CaCu2GeS4 (I222)

This crystal was modelled from CaAg2GeS4 (I222; itself a constructed crystal) by replacing Ag by Cu.

Our DFT code relaxed the cell in r2SCAN, with our DFT code's soft PAW datasets, plane waves to 500 eV, Gaussian smearing of 0.1 eV. That geometry also served for G0W0@HSE06 (VASP). A copy was also relaxed with PBEsol (our DFT code).

Computing times, on virtual CPUs of a shared AMD EPYC server
Method | k-points | One run
r2SCAN (our DFT code) | 7×7×7 | 1.7 min on 1 CPU
PBEsol (our DFT code) | 7×7×7 | 46 s on 1 CPU
LAK (VASP) | 7×7×7 | not given
TASK (VASP) | 7×7×7 | not given
HSE06 (our DFT code) | 7×7×7 | 56 s on 8 CPUs
G0W0@HSE06 (VASP) | 2×2×2 | not given
evGW0@r2SCAN (VASP) | 2×2×2 | not given
One run is the wall time to compute the 8-atom cell from scratch, at fixed geometry with those k-points, plus any analysis of its bands, orbitals and charges, which differs between methods.

The cell's proportions changed by 58% as it relaxed. To within 0.02 Å, the relaxed crystal has the higher symmetry I-42m. In a test of crystals so near a higher symmetry, about one in twenty had stopped over 1 meV per atom short of its minimum. The G0W0@HSE06 gap is rough, as its basis and k-mesh aren't fully converged. The formation energy's elemental references include the S8 molecule.

The crystal is orthorhombic (I222). Its primitive cell in POSCAR format:
CaCu2GeS4
1.0
-2.9427 -2.9417 4.7157
2.9427 -2.9417 -4.7157
2.9427 2.9417 4.7157
S Ca Ge Cu
4 1 1 2
Direct
0.4286 0.5 0.3555
0.1445 0.0731 0.6445
0.5714 0.9269 0.0714
0.8555 0.5 0.9286
0 0.5 0.5
0.5 0.5 0
0.25 0 0.25
0.75 0 0.75

At 0 K, r2SCAN finds no imaginary vibration at the zone centre.

Band gap (eV): r2SCAN gives 1.61, G0W0@HSE06 gives 2.59, PBEsol gives 1.18
Formation energy (eV/atom): r2SCAN gives −0.887, PBEsol gives −0.775
Volume per atom (Å³): r2SCAN gives 20.41, PBEsol gives 19.98
Bulk modulus (GPa): PBEsol gives 67

In r2SCAN the gap is indirect; the valence edge is mainly Cu d and S p. The self-consistent evGW0@r2SCAN in the program VASP gives a band gap of 2.28 eV.